Relaxed structures from a DFT study of an O vacancy near the interface of amorphous Al2O3 on amorphous InGaZn4O7

They can include metastable forms and reference structures, such as a clean host or a free molecule. Learned potentials proposed many of the starting structures, and made any amorphous part.

A reaction's end (Al52Ga11H2In11O154Zn44, charge +2), relaxed in r2SCAN:
274
Lattice="11 0 0 0 11 0 0 0 25.5228" pbc="T T T"
O 2.169 0.39 0.044
Al 3.6 1.429 0.135
Zn 3.583 4.44 0.08
O 5.548 3.954 0.234
O 8.55 7.714 0.177
Zn 0.559 1.385 0.305
Zn 2.224 7.035 0.423
Zn 5.057 8.603 0.414
Al 10.787 4.6 0.486
Ga 6.63 0.488 0.573
Zn 10.496 7.902 0.577
O 7.018 9.727 0.653
In 7.612 5.732 0.82
O 3.193 8.88 0.81
O 2.998 5.644 1.446
O 6.008 7.152 1.369
Zn 8.612 2.287 1.466
O 3.923 1.953 1.773
O 10.418 1.58 1.886
O 0.884 7.61 2.121
O 6.859 1.374 2.152
O 7.768 3.941 2.162
O 10.927 4.497 2.248
In 7.752 8.421 2.162
In 5.692 3.194 2.367
Zn 4.484 6.513 2.416
O 8.644 6.547 2.576
Zn 1.421 5.732 2.672
Zn 2.384 8.922 2.697
Zn 10.748 10.883 2.821
O 9.568 9.335 2.934
O 1.686 10.698 3.016
Ga 3.049 0.966 3.115
Zn 0.353 2.763 3.249
O 4.884 4.89 3.37
Zn 10.544 7.723 3.628
O 3.822 7.913 3.627
In 8.976 4.804 3.721
O 6.97 9.576 3.666
O 4.427 10.977 3.805
Zn 6.331 0.604 3.879
O 2.17 2.434 3.88
O 5.469 2.501 4.441
O 2.007 5.476 4.504
Zn 5.277 8.964 4.471
Ga 8.671 10.019 4.6
O 10.301 0.157 4.789
O 10.224 3.352 4.773
In 3.445 3.837 4.751
Zn 5.755 5.776 4.883
O 0.979 8.377 4.886
O 10.007 6.287 5.026
Zn 2.658 7.306 5.118
O 7.587 5.039 5.324
Zn 1.005 10.318 5.332
O 7.693 0.438 5.351
O 6.388 7.417 5.577
Zn 4.354 0.578 5.687
O 8.992 8.618 5.739
In 0.421 4.827 5.785
Zn 9.471 1.583 5.912
Ga 8.156 6.882 5.936
O 4.693 4.676 6.135
O 2.503 0.274 6.157
In 6.485 3.255 6.211
O 5.064 9.787 6.217
O 1.912 3.594 6.659
In 10.78 7.943 6.664
O 3.34 7.731 6.851
Zn 6.677 10.808 6.914
Zn 1.586 1.669 7.011
O 5.456 1.468 7.055
O 8.239 2.466 7.135
Zn 5.432 8.179 7.269
O 0.641 6.164 7.446
O 0.834 9.548 7.395
Zn 2.938 9.623 7.358
O 10.77 1.505 7.561
O 8.838 6.938 7.727
Zn 4.732 5.116 8.016
O 6.287 4.023 8.241
Zn 2.42 6.795 8.223
O 6.795 9.573 8.386
Zn 9.757 2.881 8.511
Ga 2.031 3.842 8.524
O 5.659 6.752 8.533
Zn 4.283 1.193 8.57
Zn 0.114 10.866 8.606
Zn 7.041 2.323 8.774
O 2.624 2.132 8.899
Zn 7.337 5.614 8.87
Zn 10.29 5.724 8.947
O 3.905 10.308 8.913
O 3.163 5.126 9.148
In 8.388 8.514 9.196
O 8.84 4.474 9.307
O 0.442 4.003 9.394
O 9.59 10.147 9.643
O 2.388 7.739 9.836
O 5.741 1.372 9.923
O 8.623 2.04 10.034
Zn 5.723 10.215 10.029
O 10.458 7.164 10.231
O 1.209 10.974 10.228
O 7.566 7.052 10.421
Zn 5.565 7.28 10.384
In 2.882 9.61 10.661
Ga 8.615 0.368 10.758
In 2.183 1.694 10.964
Ga 1.104 7.268 11.028
Ga 8.465 3.67 11.067
Zn 3.498 5.11 11.196
O 4.799 8.841 11.224
O 7.263 10.278 11.228
O 6.642 3.897 11.299
Ga 5.458 2.464 11.356
Zn 0.464 4.381 11.351
Zn 10.841 10.001 11.377
O 3.763 3.19 11.581
Zn 9.021 6.919 11.718
O 3.502 0.306 11.799
O 9.659 4.915 11.792
O 4.968 6.127 11.916
O 1.734 5.772 12.011
O 1.228 8.815 12.02
O 0.752 2.638 12.137
O 9.777 0.392 12.173
O 9.431 8.612 12.641
Zn 6.499 5.284 12.719
O 8.458 2.623 12.832
Zn 4.745 7.823 12.928
Zn 7.814 9.603 12.937
O 5.663 1.582 13.078
Ga 10.191 1.967 13.097
Al 4.142 0.53 13.391
O 8.041 6.183 13.545
Zn 0.052 8.568 13.645
Zn 9.715 5.239 13.734
O 3.04 7.522 13.848
Zn 4.272 3.283 13.894
Al 2.013 6.073 13.965
O 6.394 8.301 14.008
Ga 7.106 2.406 14.051
Zn 1.579 2.64 14.108
O 2.696 4.422 14.191
O 0.235 6.638 14.159
O 3.223 1.657 14.284
O 10.521 3.653 14.327
O 6.147 4.041 14.27
O 4.262 9.972 14.304
O 0.203 1.198 14.384
O 7.254 10.661 14.519
O 1.263 9.578 14.822
Al 7.633 7.298 14.864
Al 2.891 8.903 14.913
Al 5.861 9.722 15.102
Al 0.385 10.95 15.516
O 7.787 1.898 15.711
O 9.116 7.745 15.782
Al 8.192 0.206 15.883
O 4.345 5.705 15.93
O 9.729 10.37 15.929
Al 10.729 3.695 16.046
Al 5.843 4.721 15.981
O 1.821 6.04 15.959
Al 0.146 6.699 15.98
O 4.553 3.244 16.136
Al 2.952 4.434 16.071
O 6.907 6.302 16.133
O 1.482 3.236 16.214
O 10.07 5.353 16.445
O 6.527 8.904 16.535
O 5.304 0.159 16.554
O 3.191 8.41 16.578
Al 9.711 8.917 16.947
O 0.94 0.487 17.017
O 7.3 4.098 16.975
Al 4.788 1.786 17.084
O 0.311 8.149 17.066
O 9.834 2.779 17.193
Al 8.443 5.418 17.251
Al 3.465 6.516 17.313
Al 1.606 1.97 17.469
Al 7.923 2.479 17.507
Al 6.396 7.48 17.648
O 7.77 0.088 17.653
Al 1.894 8.646 17.793
Al 6.178 10.241 17.794
O 3.039 4.758 17.857
O 3.267 1.508 17.985
O 6.097 2.265 18.245
O 5.035 6.547 18.302
O 7.839 6.702 18.384
O 2.438 7.221 18.631
O 9.361 9.35 18.65
O 5.894 8.876 18.841
O 1.066 2.934 18.857
O 9.145 4.59 18.915
O 2.079 10.003 18.869
Al 10.159 3.079 19.038
O 8.75 1.92 19.109
Al 8.886 0.138 19.244
Al 3.158 0.332 19.308
Al 2.44 4.152 19.345
Al 5.701 3.175 19.697
O 4.828 10.899 19.699
Al 8.101 5.648 19.809
O 6.449 4.824 20.026
Al 5.157 6.103 20.004
Al 9.835 8.339 20.02
O 3.904 3.243 20.062
O 1.186 5.259 20.097
O 0.57 8.308 20.18
O 10.539 0.189 20.28
Al 2.016 6.972 20.334
Al 4.855 8.989 20.298
Al 1.041 10.053 20.448
O 7.637 10.86 20.535
O 9.151 6.818 20.601
O 3.609 5.751 20.701
O 2.199 0.466 20.797
O 10.552 3.023 20.906
O 5.77 7.454 20.935
O 3.171 8.545 20.954
Al 6.027 0.418 21.058
O 5.836 2.179 21.136
Al 0.658 4.286 21.435
O 9.274 9.074 21.547
Al 10.733 1.413 21.646
Al 4.149 2.779 21.836
O 5.386 9.776 21.852
O 2.305 3.732 22.088
O 1.834 6.71 22.161
Al 8.389 10.503 22.153
Al 8.947 7.381 22.294
O 0.826 10.067 22.405
O 9.229 1.111 22.534
Al 3.382 5.498 22.535
Al 2.273 0.369 22.578
O 3.952 1.16 22.641
O 8.369 5.618 22.559
Al 5.739 8.031 22.651
Al 2.869 8.206 22.73
O 6.764 0.427 22.925
O 4.791 4.198 22.85
O 1.026 1.667 22.967
O 10.869 4.748 22.986
H 7.499 5.785 22.965
O 4.268 7.092 23.11
O 7.438 7.832 23.115
O 10.41 7.535 23.301
O 7.633 3.36 23.485
Al 10.602 9.325 23.533
O 3.176 9.96 23.521
Al 4.985 10.706 23.478
Al 7.913 1.624 23.593
Al 9.161 4.42 23.566
Al 0.841 6.416 23.689
Al 1.694 3.315 23.811
O 8.877 9.894 23.836
Al 6.078 4.142 24.079
O 2.353 5.181 24.086
O 5.72 9.11 24.19
O 1.901 7.945 24.252
H 6.712 5.665 24.397
Al 7.633 8.874 24.629
O 3.112 2.783 24.727
O 5.045 0.563 25.117
Al 2.092 9.638 25.087
O 0.504 3.218 25.187
O 0.257 9.583 25.202
O 8.03 1.412 25.31
O 9.152 4.615 25.312
O 0.345 6.168 25.442

A reaction's end (Al52Ga11H2In11O154Zn44, charge +2), relaxed in r2SCAN under constraints:
274
Lattice="11 0 0 0 11 0 0 0 25.5228" pbc="T T T"
O 2.18 0.401 0.036
Zn 3.664 4.514 0.029
Al 3.61 1.435 0.123
O 5.727 4.24 0.135
O 8.521 7.676 0.174
Zn 0.549 1.375 0.273
Zn 2.212 7.041 0.438
Zn 5.051 8.586 0.417
Al 10.756 4.596 0.479
Zn 10.483 7.894 0.528
Ga 6.635 0.488 0.556
O 7.038 9.734 0.643
O 3.192 8.885 0.819
In 7.561 5.665 0.928
O 3.017 5.644 1.437
O 6.005 7.156 1.388
Zn 8.623 2.255 1.477
O 3.978 1.966 1.757
O 10.428 1.565 1.877
O 0.888 7.598 2.118
In 7.761 8.415 2.147
O 6.862 1.354 2.151
O 7.782 3.888 2.227
O 10.913 4.489 2.243
In 5.714 3.168 2.421
Zn 4.479 6.513 2.43
O 8.603 6.525 2.618
Zn 1.425 5.712 2.657
Zn 2.388 8.919 2.702
Zn 10.766 10.868 2.814
O 9.579 9.323 2.93
O 1.704 10.705 3.002
Ga 3.07 0.97 3.098
Zn 0.361 2.754 3.238
O 4.909 4.882 3.369
Zn 10.562 7.719 3.631
O 3.827 7.912 3.637
O 6.982 9.561 3.664
O 2.19 2.442 3.847
In 8.999 4.791 3.757
O 4.437 10.977 3.798
Zn 6.345 0.568 3.876
O 5.465 2.485 4.469
O 2.019 5.472 4.495
Zn 5.292 8.948 4.479
Ga 8.684 10.009 4.596
O 10.31 0.151 4.783
O 10.252 3.339 4.783
In 3.449 3.833 4.763
Zn 5.772 5.769 4.89
O 0.99 8.38 4.888
O 10.03 6.281 5.03
Zn 2.663 7.303 5.123
O 7.601 5.035 5.35
Zn 1.012 10.32 5.341
O 7.704 0.425 5.351
O 6.394 7.413 5.588
Zn 4.366 0.581 5.684
O 9.005 8.609 5.734
In 0.442 4.825 5.792
Zn 9.482 1.572 5.918
Ga 8.163 6.883 5.948
O 4.703 4.677 6.138
O 2.514 0.278 6.156
In 6.492 3.249 6.229
O 5.072 9.787 6.214
O 1.931 3.588 6.662
In 10.79 7.94 6.67
O 3.347 7.73 6.855
Zn 6.686 10.804 6.919
Zn 1.598 1.661 7.032
O 5.465 1.46 7.068
O 8.246 2.453 7.142
Zn 5.44 8.181 7.28
O 0.839 9.552 7.394
Zn 2.948 9.624 7.357
O 0.653 6.161 7.452
O 10.777 1.502 7.565
O 8.853 6.944 7.733
Zn 4.737 5.115 8.022
Zn 2.429 6.796 8.232
O 6.289 4.016 8.252
O 6.799 9.565 8.389
Zn 9.761 2.876 8.518
Ga 2.038 3.842 8.531
O 5.663 6.749 8.54
Zn 4.288 1.188 8.58
Zn 0.116 10.862 8.613
Zn 7.044 2.315 8.786
O 2.628 2.129 8.904
Zn 7.337 5.608 8.888
O 3.909 10.303 8.918
Zn 10.292 5.724 8.953
O 3.169 5.126 9.154
In 8.394 8.512 9.213
O 8.843 4.471 9.312
O 0.446 4.001 9.396
O 9.593 10.148 9.649
O 2.38 7.742 9.842
O 5.743 1.366 9.935
O 8.625 2.038 10.042
Zn 5.725 10.21 10.037
O 10.452 7.164 10.238
O 1.211 10.975 10.233
O 7.565 7.045 10.428
Zn 5.564 7.276 10.394
In 2.882 9.608 10.669
Ga 8.615 0.365 10.768
In 2.182 1.695 10.975
Ga 1.098 7.27 11.037
Ga 8.464 3.666 11.076
Zn 3.495 5.109 11.209
O 4.798 8.838 11.231
O 7.268 10.265 11.231
O 6.64 3.898 11.301
Ga 5.457 2.465 11.364
Zn 0.461 4.379 11.356
Zn 10.843 10.006 11.388
O 3.76 3.189 11.579
Zn 9.018 6.92 11.732
O 3.504 0.305 11.802
O 9.656 4.913 11.799
O 4.966 6.126 11.926
O 1.729 5.772 12.015
O 1.224 8.816 12.029
O 0.748 2.639 12.144
O 9.778 0.395 12.18
O 9.424 8.616 12.647
Zn 6.497 5.281 12.728
O 8.452 2.619 12.839
Zn 4.744 7.823 12.942
Zn 7.802 9.601 12.954
O 5.661 1.582 13.083
Ga 10.186 1.969 13.109
Al 4.142 0.527 13.395
O 8.037 6.186 13.551
Zn 9.708 5.237 13.743
Zn 0.043 8.57 13.655
O 3.03 7.522 13.849
Zn 4.271 3.283 13.911
Al 2.006 6.072 13.973
O 6.386 8.303 14.024
Ga 7.104 2.401 14.063
Zn 1.576 2.635 14.119
O 2.687 4.418 14.194
O 0.225 6.638 14.162
O 3.221 1.655 14.286
O 10.508 3.649 14.339
O 6.148 4.039 14.276
O 4.255 9.971 14.308
O 0.203 1.196 14.39
O 7.238 10.662 14.53
O 1.252 9.581 14.832
Al 7.626 7.297 14.875
Al 2.881 8.905 14.913
Al 5.846 9.727 15.129
Al 0.37 10.952 15.53
O 7.777 1.892 15.725
O 9.111 7.746 15.789
Al 8.166 0.196 15.906
O 4.336 5.701 15.927
O 9.713 10.373 15.94
Al 5.839 4.725 15.987
O 1.812 6.039 15.958
Al 0.137 6.701 15.985
O 4.548 3.244 16.135
Al 10.721 3.695 16.057
Al 2.943 4.431 16.076
O 6.895 6.303 16.137
O 1.473 3.233 16.221
O 10.066 5.353 16.456
O 5.297 0.151 16.561
O 3.189 8.409 16.575
O 6.516 8.909 16.556
O 0.916 0.496 17.032
O 7.297 4.099 16.983
Al 9.704 8.919 16.956
Al 4.784 1.784 17.079
O 0.305 8.152 17.068
O 9.82 2.788 17.207
Al 8.445 5.408 17.274
Al 3.461 6.513 17.312
Al 1.597 1.972 17.485
Al 7.913 2.478 17.517
O 7.751 0.086 17.678
Al 6.392 7.474 17.654
Al 1.892 8.646 17.789
Al 6.147 10.244 17.84
O 3.029 4.756 17.858
O 3.263 1.504 17.975
O 6.091 2.265 18.241
O 5.029 6.534 18.3
O 7.83 6.694 18.39
O 2.432 7.218 18.622
O 9.37 9.366 18.66
O 1.058 2.941 18.87
O 9.139 4.598 18.938
O 5.905 8.845 18.863
O 2.094 10.006 18.857
O 8.74 1.921 19.123
Al 10.15 3.084 19.052
Al 8.891 0.142 19.255
Al 3.184 0.323 19.292
Al 2.434 4.17 19.358
O 4.87 10.889 19.645
Al 5.696 3.161 19.7
Al 8.096 5.664 19.83
O 3.893 3.222 20.047
O 6.444 4.809 20.036
Al 5.145 6.079 19.998
Al 9.856 8.374 20.033
O 1.156 5.27 20.091
O 0.588 8.321 20.163
O 10.567 0.208 20.281
Al 1.999 6.977 20.322
Al 4.861 8.952 20.314
Al 1.067 10.065 20.439
O 9.14 6.868 20.59
O 7.658 10.829 20.555
O 3.579 5.728 20.667
O 2.246 0.459 20.792
O 10.531 3.033 20.92
O 3.168 8.535 20.944
O 5.759 7.416 20.951
Al 6.041 0.386 21.051
O 5.817 2.142 21.127
Al 0.633 4.301 21.435
O 9.374 9.112 21.592
Al 10.727 1.425 21.654
Al 4.112 2.734 21.804
O 5.373 9.775 21.845
O 2.265 3.725 22.073
O 1.815 6.709 22.149
Al 8.39 10.487 22.189
Al 8.972 7.393 22.295
O 0.87 10.05 22.396
O 9.224 1.113 22.536
Al 3.351 5.485 22.503
Al 2.277 0.354 22.579
O 8.388 5.661 22.551
O 3.938 1.154 22.669
Al 5.746 7.956 22.679
Al 2.853 8.206 22.722
O 4.716 4.146 22.785
O 6.767 0.414 22.935
H 7.46 5.773 22.937
O 1.03 1.651 22.975
O 10.864 4.767 22.994
O 7.481 7.959 23.045
O 4.227 7.078 23.089
O 10.419 7.537 23.326
O 7.633 3.39 23.425
Al 10.609 9.334 23.503
O 3.184 9.945 23.529
Al 4.986 10.678 23.474
Al 7.901 1.648 23.574
Al 9.155 4.458 23.555
H 6.409 5.944 23.682
Al 0.843 6.412 23.692
Al 1.706 3.325 23.82
Al 6.071 4.213 23.903
O 8.905 9.922 23.878
O 2.349 5.177 24.073
O 5.713 9.07 24.197
O 1.904 7.933 24.259
Al 7.648 8.88 24.625
O 3.144 2.829 24.76
O 5.046 0.552 25.11
Al 2.1 9.636 25.085
O 0.485 3.218 25.175
O 0.267 9.589 25.189
O 8.003 1.461 25.297
O 9.104 4.639 25.312
O 0.341 6.156 25.446

A reaction's end (Al52Ga11H2In11O154Zn44, charge +2), relaxed in r2SCAN:
274
Lattice="11 0 0 0 11 0 0 0 25.5228" pbc="T T T"
O 2.165 0.385 0.019
Al 3.6 1.417 0.129
Zn 3.638 4.462 0.064
O 5.638 4.07 0.191
O 8.55 7.718 0.202
Zn 0.553 1.394 0.269
Al 10.705 4.619 0.403
Zn 2.226 6.998 0.376
Zn 5.051 8.595 0.385
Ga 6.622 0.494 0.58
Zn 10.496 7.891 0.625
O 7.019 9.737 0.688
In 7.563 5.673 0.822
O 3.192 8.858 0.787
O 5.99 7.147 1.332
O 3.001 5.637 1.438
Zn 8.631 2.226 1.483
O 3.964 1.937 1.761
O 10.434 1.546 1.873
O 7.799 3.89 2.14
O 0.88 7.596 2.138
O 6.867 1.358 2.164
O 10.864 4.496 2.182
In 7.735 8.388 2.186
In 5.715 3.185 2.372
Zn 4.477 6.512 2.409
Zn 1.391 5.697 2.627
O 8.553 6.498 2.571
Zn 2.393 8.905 2.685
Zn 10.769 10.854 2.82
O 9.57 9.309 2.934
O 1.707 10.687 2.982
Ga 3.059 0.962 3.108
Zn 0.352 2.771 3.205
O 4.904 4.887 3.353
O 3.828 7.908 3.628
In 8.979 4.786 3.71
Zn 10.574 7.735 3.667
O 6.971 9.568 3.676
O 2.175 2.444 3.837
O 4.429 10.978 3.819
Zn 6.331 0.599 3.897
O 5.482 2.502 4.44
O 2 5.469 4.47
Zn 5.278 8.955 4.484
Ga 8.674 10.011 4.601
In 3.444 3.838 4.738
O 10.304 0.147 4.783
O 10.24 3.343 4.75
Zn 5.768 5.767 4.877
O 0.988 8.378 4.919
O 10.008 6.277 5.003
Zn 2.658 7.294 5.115
O 7.596 5.025 5.325
O 7.7 0.428 5.36
Zn 0.992 10.315 5.368
O 6.395 7.406 5.582
Zn 4.348 0.564 5.703
O 9.004 8.605 5.731
In 0.426 4.824 5.772
Zn 9.474 1.577 5.915
Ga 8.165 6.871 5.934
O 4.691 4.677 6.125
O 2.498 0.269 6.165
In 6.486 3.25 6.217
O 5.073 9.78 6.226
O 1.913 3.592 6.653
In 10.777 7.941 6.695
O 3.338 7.729 6.85
Zn 6.681 10.806 6.928
Zn 1.589 1.666 7.03
O 5.453 1.463 7.06
O 8.24 2.461 7.141
Zn 5.438 8.174 7.278
O 0.642 6.153 7.44
O 0.826 9.553 7.415
Zn 2.933 9.616 7.378
O 10.766 1.501 7.564
O 8.849 6.942 7.727
Zn 4.725 5.114 8.011
O 6.28 4.02 8.242
Zn 2.421 6.793 8.227
O 6.797 9.567 8.398
Zn 9.752 2.876 8.521
Ga 2.026 3.844 8.523
O 5.654 6.746 8.541
Zn 4.282 1.197 8.585
Zn 0.108 10.873 8.629
Zn 7.038 2.324 8.787
O 2.613 2.128 8.892
Zn 7.325 5.61 8.888
Zn 10.285 5.72 8.947
O 3.902 10.31 8.926
O 3.158 5.128 9.147
In 8.393 8.513 9.216
O 8.831 4.474 9.316
O 0.435 4.002 9.394
O 9.584 10.154 9.661
O 2.378 7.75 9.833
O 5.737 1.377 9.938
O 8.615 2.042 10.047
Zn 5.721 10.215 10.043
O 10.452 7.164 10.225
O 1.204 10.981 10.248
O 7.56 7.049 10.431
Zn 5.556 7.278 10.393
In 2.878 9.614 10.681
Ga 8.607 0.371 10.782
In 2.178 1.702 10.975
Ga 1.098 7.272 11.028
Ga 8.456 3.676 11.08
Zn 3.487 5.109 11.216
O 4.795 8.84 11.237
O 7.258 10.275 11.245
O 6.633 3.907 11.319
Ga 5.44 2.479 11.367
Zn 0.453 4.394 11.354
Zn 10.833 10.004 11.402
O 3.738 3.189 11.546
Zn 9.018 6.917 11.732
O 3.501 0.313 11.816
O 9.649 4.927 11.806
O 4.962 6.128 11.925
O 1.724 5.778 12.02
O 1.225 8.813 12.027
O 0.747 2.66 12.148
O 9.777 0.406 12.189
O 9.437 8.618 12.627
Zn 6.491 5.298 12.745
O 8.465 2.641 12.837
Zn 4.744 7.821 12.947
Zn 7.8 9.572 12.951
O 5.652 1.617 13.097
Ga 10.196 1.984 13.108
Al 4.144 0.533 13.408
O 8.032 6.191 13.58
Zn 0.047 8.55 13.656
Zn 9.694 5.238 13.756
O 3.036 7.516 13.862
Zn 4.298 3.271 13.994
Al 2.002 6.072 13.991
O 6.392 8.282 14.039
Ga 7.112 2.439 14.056
Zn 1.587 2.664 14.121
O 2.708 4.424 14.207
O 0.22 6.63 14.184
O 3.221 1.65 14.312
O 6.164 4.067 14.31
O 4.27 9.967 14.311
O 0.226 1.218 14.379
O 10.51 3.672 14.372
O 7.242 10.655 14.517
O 1.268 9.582 14.808
Al 7.63 7.282 14.928
Al 2.892 8.904 14.92
Al 5.865 9.707 15.125
Al 0.399 10.957 15.496
O 7.795 1.913 15.701
O 9.146 7.748 15.783
Al 8.203 0.223 15.85
O 9.736 10.383 15.884
Al 5.871 4.741 16.036
O 4.352 5.704 15.96
O 1.809 6.039 15.969
Al 0.122 6.701 16.014
Al 10.722 3.719 16.091
Al 2.947 4.451 16.095
O 1.48 3.243 16.233
O 4.564 3.241 16.159
O 6.904 6.316 16.211
O 5.311 0.138 16.561
O 10.073 5.362 16.563
O 3.196 8.424 16.587
O 6.579 8.893 16.556
Al 9.732 8.946 16.919
O 0.937 0.472 17.011
O 7.312 4.085 17.037
Al 4.79 1.768 17.091
O 0.324 8.175 17.07
O 9.83 2.778 17.224
Al 3.48 6.534 17.337
Al 1.603 1.955 17.464
Al 7.919 2.445 17.529
Al 8.476 5.35 17.476
O 7.792 0.132 17.628
Al 6.448 7.46 17.715
Al 1.902 8.673 17.804
Al 6.23 10.235 17.776
O 3.045 4.767 17.875
O 3.265 1.504 17.986
O 6.087 2.228 18.267
O 5.022 6.598 18.337
O 7.791 6.618 18.555
O 2.427 7.235 18.633
O 9.376 9.395 18.614
O 1.066 2.904 18.866
O 5.946 8.911 18.867
O 2.097 10.033 18.883
O 9.132 4.529 19.044
O 8.76 1.901 19.135
Al 10.164 3.047 19.076
Al 8.895 0.138 19.241
Al 3.159 0.362 19.337
Al 2.428 4.123 19.337
Al 5.678 3.168 19.703
O 4.805 10.9 19.754
Al 5.189 6.089 20.016
Al 9.88 8.385 19.968
O 3.871 3.216 20.07
O 6.411 4.776 20.05
O 1.21 5.242 20.1
Al 8.17 5.561 20.11
O 0.608 8.361 20.192
O 10.53 0.16 20.322
Al 2.03 6.965 20.331
Al 4.867 9.002 20.29
O 9.422 6.806 20.457
Al 1.063 10.072 20.46
O 7.634 10.889 20.523
O 3.63 5.771 20.718
O 2.19 0.482 20.832
O 10.581 2.99 20.94
O 5.799 7.457 20.948
O 3.197 8.552 20.965
Al 6.031 0.433 21.053
O 5.81 2.179 21.151
Al 0.659 4.287 21.44
O 9.126 9 21.487
Al 10.753 1.391 21.689
Al 4.132 2.778 21.844
O 5.421 9.759 21.866
O 2.3 3.728 22.112
O 8.352 5.521 22.1
Al 9.023 7.256 22.136
Al 8.393 10.504 22.123
O 1.839 6.714 22.157
O 0.811 10.061 22.442
Al 3.376 5.5 22.531
Al 2.279 0.365 22.616
O 9.24 1.083 22.559
Al 5.704 8.039 22.628
O 3.951 1.161 22.674
Al 2.857 8.209 22.725
O 4.77 4.21 22.843
O 6.765 0.438 22.922
O 1.036 1.654 23.016
O 10.868 4.789 22.971
O 4.266 7.106 23.138
O 7.466 7.608 23.185
O 10.383 7.507 23.264
O 7.616 3.364 23.423
Al 9.056 4.536 23.355
O 3.202 9.943 23.527
Al 5.007 10.715 23.471
Al 7.915 1.642 23.584
H 7.281 6.701 23.567
Al 10.6 9.281 23.56
Al 0.817 6.401 23.666
Al 1.698 3.326 23.833
O 8.85 9.827 23.79
Al 6.114 4.198 23.988
O 2.358 5.198 24.095
O 1.866 7.958 24.232
O 5.821 9.085 24.169
H 6.753 5.709 24.305
Al 7.658 8.898 24.706
O 3.123 2.8 24.757
O 5.04 0.528 25.123
O 9.099 4.734 25.144
Al 2.079 9.628 25.086
O 0.482 3.229 25.179
O 0.234 9.571 25.225
O 8.017 1.413 25.301
O 0.34 6.184 25.432
